Relaxed structures from a DFT study of CH3OH adsorbed on Al/Rh-terminated RhAl(110)

They can include metastable forms and reference structures, such as a clean host or a free molecule. Learned potentials proposed many of the starting structures, and made any amorphous part.

A slab (Al32CH4ORh32), relaxed in rev-vdW-DF2 with the first 32 atoms held:
70
Lattice="10.3569 0 0 -3.4523 9.7646 0 0 0 22.5" pbc="T T F"
Rh 0.863 1.221 6
Al 3.452 1.221 6
Rh 6.042 1.221 6
Al 8.631 1.221 6
Al 0 3.662 6
Rh 2.589 3.662 6
Al 5.178 3.662 6
Rh 7.768 3.662 6
Rh -0.863 6.103 6
Al 1.726 6.103 6
Rh 4.315 6.103 6
Al 6.905 6.103 6
Al -1.726 8.544 6
Rh 0.863 8.544 6
Al 3.452 8.544 6
Rh 6.042 8.544 6
Al 0 0 8.114
Rh 2.589 0 8.114
Al 5.178 0 8.114
Rh 7.768 0 8.114
Rh -0.863 2.441 8.114
Al 1.726 2.441 8.114
Rh 4.315 2.441 8.114
Al 6.905 2.441 8.114
Al -1.726 4.882 8.114
Rh 0.863 4.882 8.114
Al 3.452 4.882 8.114
Rh 6.042 4.882 8.114
Rh -2.589 7.324 8.114
Al 0 7.324 8.114
Rh 2.589 7.324 8.114
Al 5.179 7.324 8.114
Rh 0.866 1.217 10.182
Al 3.452 1.219 10.25
Rh 6.04 1.221 10.189
Al 8.629 1.221 10.244
Al -0.002 3.663 10.248
Rh 2.594 3.658 10.181
Al 5.179 3.661 10.242
Rh 7.771 3.666 10.196
Rh -0.866 6.097 10.195
Al 1.725 6.104 10.242
Rh 4.311 6.107 10.182
Al 6.908 6.102 10.248
Al -1.724 8.545 10.242
Rh 0.863 8.545 10.188
Al 3.452 8.545 10.25
Rh 6.036 8.548 10.18
Rh 9.494 2.439 12.244
Rh 0.868 4.884 12.241
Rh 6.035 4.885 12.237
Rh -2.591 7.331 12.242
Rh 7.768 0.002 12.254
Rh 4.315 2.443 12.253
Rh 2.59 7.322 12.253
Rh -0.867 9.763 12.255
Al 1.723 2.441 12.423
Al 6.91 2.446 12.433
Al 3.451 4.884 12.43
Al -0.006 7.32 12.425
Al 5.184 7.327 12.432
Al 1.725 9.764 12.437
Al 6.904 9.761 12.442
Al 8.634 4.869 12.639
O 8.456 5.06 14.654
H 8.088 5.966 14.768
H -0.521 3.76 15.429
H 0.028 5.466 15.407
C -0.824 4.798 15.601
H -1.21 4.925 16.619

A slab (Al32CH4ORh32), relaxed in rev-vdW-DF2 with the first 32 atoms held:
70
Lattice="10.3569 0 0 -3.4523 9.7646 0 0 0 22.5" pbc="T T F"
Rh 0.863 1.221 6
Al 3.452 1.221 6
Rh 6.042 1.221 6
Al 8.631 1.221 6
Al 0 3.662 6
Rh 2.589 3.662 6
Al 5.178 3.662 6
Rh 7.768 3.662 6
Rh -0.863 6.103 6
Al 1.726 6.103 6
Rh 4.315 6.103 6
Al 6.905 6.103 6
Al -1.726 8.544 6
Rh 0.863 8.544 6
Al 3.452 8.544 6
Rh 6.042 8.544 6
Al 0 0 8.114
Rh 2.589 0 8.114
Al 5.178 0 8.114
Rh 7.768 0 8.114
Rh -0.863 2.441 8.114
Al 1.726 2.441 8.114
Rh 4.315 2.441 8.114
Al 6.905 2.441 8.114
Al -1.726 4.882 8.114
Rh 0.863 4.882 8.114
Al 3.452 4.882 8.114
Rh 6.042 4.882 8.114
Rh -2.589 7.324 8.114
Al 0 7.324 8.114
Rh 2.589 7.324 8.114
Al 5.179 7.324 8.114
Rh 0.843 1.235 10.198
Al 3.45 1.221 10.247
Rh 6.038 1.219 10.182
Rh 7.788 3.647 10.195
Rh 2.589 3.665 10.184
Al 5.178 3.663 10.247
Rh -0.86 6.104 10.182
Al 1.731 6.109 10.248
Rh 4.319 6.101 10.186
Al 6.904 6.101 10.246
Al -1.725 8.545 10.246
Rh 0.86 8.547 10.185
Al 3.449 8.54 10.248
Rh 6.04 8.541 10.182
Al 8.629 1.218 10.267
Al 0.001 3.662 10.269
Rh 2.583 0.006 12.249
Rh 4.309 2.443 12.254
Rh 9.484 2.441 12.336
Rh 0.875 4.901 12.256
Rh 6.047 4.879 12.251
Rh -2.587 7.32 12.253
Rh 2.592 7.328 12.257
Rh 4.306 9.752 12.26
Al 1.746 2.45 12.402
Al 6.869 2.431 12.388
Al -1.727 4.906 12.384
Al 3.464 4.897 12.449
Al 0.008 7.34 12.446
Al 6.907 9.729 12.391
Al 5.173 7.315 12.457
Al 1.72 9.758 12.455
O 9.481 2.169 14.681
H 8.771 1.501 14.762
H 8.265 3.751 15.373
H -0.315 3.981 15.446
C -1.129 3.261 15.592
H 9.238 2.89 16.628

A slab (Al32CH4ORh32), relaxed in rev-vdW-DF2 with the first 32 atoms held:
70
Lattice="10.3569 0 0 -3.4523 9.7646 0 0 0 22.5" pbc="T T F"
Rh 0.863 1.221 6
Al 3.452 1.221 6
Rh 6.042 1.221 6
Al 8.631 1.221 6
Al 0 3.662 6
Rh 2.589 3.662 6
Al 5.178 3.662 6
Rh 7.768 3.662 6
Rh -0.863 6.103 6
Al 1.726 6.103 6
Rh 4.315 6.103 6
Al 6.905 6.103 6
Al -1.726 8.544 6
Rh 0.863 8.544 6
Al 3.452 8.544 6
Rh 6.042 8.544 6
Al 0 0 8.114
Rh 2.589 0 8.114
Al 5.178 0 8.114
Rh 7.768 0 8.114
Rh -0.863 2.441 8.114
Al 1.726 2.441 8.114
Rh 4.315 2.441 8.114
Al 6.905 2.441 8.114
Al -1.726 4.882 8.114
Rh 0.863 4.882 8.114
Al 3.452 4.882 8.114
Rh 6.042 4.882 8.114
Rh -2.589 7.324 8.114
Al 0 7.324 8.114
Rh 2.589 7.324 8.114
Al 5.179 7.324 8.114
Rh 0.864 1.221 10.189
Al 3.451 1.22 10.25
Rh 6.036 1.224 10.181
Al 8.632 1.22 10.242
Al 0.001 3.662 10.25
Rh 2.59 3.661 10.189
Al 5.177 3.662 10.242
Rh 7.772 3.659 10.182
Rh -0.857 6.099 10.18
Al 1.727 6.101 10.243
Rh 4.319 6.107 10.196
Al 6.903 6.106 10.248
Al -1.726 8.546 10.242
Rh 0.859 8.546 10.182
Al 3.453 8.543 10.248
Rh 6.037 8.54 10.195
Rh 7.767 0.005 12.24
Rh 6.046 4.877 12.238
Rh -2.583 7.325 12.242
Rh 2.587 7.322 12.243
Rh 4.316 2.442 12.253
Rh 9.492 2.441 12.254
Rh 0.865 4.883 12.254
Rh -0.864 9.76 12.255
Al 1.725 2.439 12.437
Al 6.906 2.441 12.43
Al -1.725 4.889 12.432
Al 3.455 4.889 12.432
Al -0.003 7.321 12.442
Al 1.726 9.761 12.423
Al 6.903 9.758 12.425
Al 5.165 7.322 12.638
O 5.392 7.221 14.654
H 6.369 7.208 14.781
H 3.669 8.029 15.41
H 5.057 9.164 15.408
C 4.744 8.126 15.595
H 4.991 7.812 16.616

A slab (Al32CH4ORh32), relaxed in rev-vdW-DF2 with the first 32 atoms held:
70
Lattice="10.3569 0 0 -3.4523 9.7646 0 0 0 22.5" pbc="T T F"
Rh 0.863 1.221 6
Al 3.452 1.221 6
Rh 6.042 1.221 6
Al 8.631 1.221 6
Al 0 3.662 6
Rh 2.589 3.662 6
Al 5.178 3.662 6
Rh 7.768 3.662 6
Rh -0.863 6.103 6
Al 1.726 6.103 6
Rh 4.315 6.103 6
Al 6.905 6.103 6
Al -1.726 8.544 6
Rh 0.863 8.544 6
Al 3.452 8.544 6
Rh 6.042 8.544 6
Al 0 0 8.114
Rh 2.589 0 8.114
Al 5.178 0 8.114
Rh 7.768 0 8.114
Rh -0.863 2.441 8.114
Al 1.726 2.441 8.114
Rh 4.315 2.441 8.114
Al 6.905 2.441 8.114
Al -1.726 4.882 8.114
Rh 0.863 4.882 8.114
Al 3.452 4.882 8.114
Rh 6.042 4.882 8.114
Rh -2.589 7.324 8.114
Al 0 7.324 8.114
Rh 2.589 7.324 8.114
Al 5.179 7.324 8.114
Rh 0.864 1.218 10.184
Rh 6.021 1.236 10.195
Al 8.631 1.219 10.247
Rh 2.61 3.648 10.198
Al 0.002 3.662 10.247
Rh 7.771 3.663 10.182
Rh -0.86 6.1 10.185
Al 1.725 6.102 10.246
Rh 4.317 6.106 10.182
Al 6.908 6.107 10.248
Al -1.731 8.538 10.248
Rh 0.86 8.543 10.182
Al 3.453 8.546 10.246
Rh 6.038 8.545 10.186
Al 3.451 1.22 10.269
Al 5.18 3.664 10.267
Rh 0.869 4.876 12.249
Rh 7.762 0.003 12.251
Rh -0.857 2.439 12.254
Rh 4.326 2.441 12.336
Rh 6.05 4.895 12.259
Rh 2.587 7.327 12.253
Rh 7.765 7.319 12.257
Rh -0.875 9.746 12.256
Al 1.707 2.433 12.402
Al 6.94 2.451 12.389
Al 3.45 4.918 12.391
Al -0.008 7.306 12.446
Al 1.727 9.74 12.384
Al 6.893 9.75 12.448
Al -1.72 4.889 12.455
Al 5.184 7.331 12.457
O 4.321 2.709 14.682
H 5.027 3.382 14.766
H 3.775 0.89 15.436
H 5.549 1.137 15.373
C 4.581 1.616 15.591
H 4.563 1.982 16.628

A slab (Al32CH4ORh32), relaxed in rev-vdW-DF2 with the first 32 atoms held:
70
Lattice="10.3569 0 0 -3.4523 9.7646 0 0 0 22.5" pbc="T T F"
Rh 0.863 1.221 6
Al 3.452 1.221 6
Rh 6.042 1.221 6
Al 8.631 1.221 6
Al 0 3.662 6
Rh 2.589 3.662 6
Al 5.178 3.662 6
Rh 7.768 3.662 6
Rh -0.863 6.103 6
Al 1.726 6.103 6
Rh 4.315 6.103 6
Al 6.905 6.103 6
Al -1.726 8.544 6
Rh 0.863 8.544 6
Al 3.452 8.544 6
Rh 6.042 8.544 6
Al 0 0 8.114
Rh 2.589 0 8.114
Al 5.178 0 8.114
Rh 7.768 0 8.114
Rh -0.863 2.441 8.114
Al 1.726 2.441 8.114
Rh 4.315 2.441 8.114
Al 6.905 2.441 8.114
Al -1.726 4.882 8.114
Rh 0.863 4.882 8.114
Al 3.452 4.882 8.114
Rh 6.042 4.882 8.114
Rh -2.589 7.324 8.114
Al 0 7.324 8.114
Rh 2.589 7.324 8.114
Al 5.179 7.324 8.114
Rh 0.866 1.225 10.196
Al 3.451 1.221 10.248
Rh 6.047 1.217 10.181
Al 8.632 1.219 10.242
Al 0.003 3.661 10.248
Rh 2.587 3.656 10.195
Al 5.178 3.663 10.242
Rh 7.763 3.665 10.182
Rh -0.868 6.107 10.18
Al 1.728 6.103 10.242
Rh 4.316 6.103 10.189
Al 6.904 6.104 10.25
Al -1.728 8.544 10.243
Rh 0.866 8.54 10.182
Al 3.452 8.542 10.25
Rh 6.04 8.545 10.189
Rh 4.321 2.442 12.24
Rh 9.487 2.443 12.238
Rh 0.862 4.889 12.242
Rh -0.863 9.761 12.243
Rh 7.768 0.001 12.253
Rh 6.042 4.88 12.254
Rh -2.589 7.325 12.254
Rh 2.586 7.321 12.255
Al 0.005 0.004 12.432
Al 6.904 2.442 12.43
Al -1.72 4.886 12.432
Al 3.446 4.878 12.426
Al -0.001 7.319 12.442
Al 5.177 7.322 12.437
Al 1.723 9.763 12.422
Al 1.729 2.427 12.637
O 1.562 2.604 14.654
H 1.238 3.524 14.789
H 2.878 1.22 15.394
H 3.505 2.9 15.421
C 2.623 2.267 15.595
H 2.24 2.382 16.616
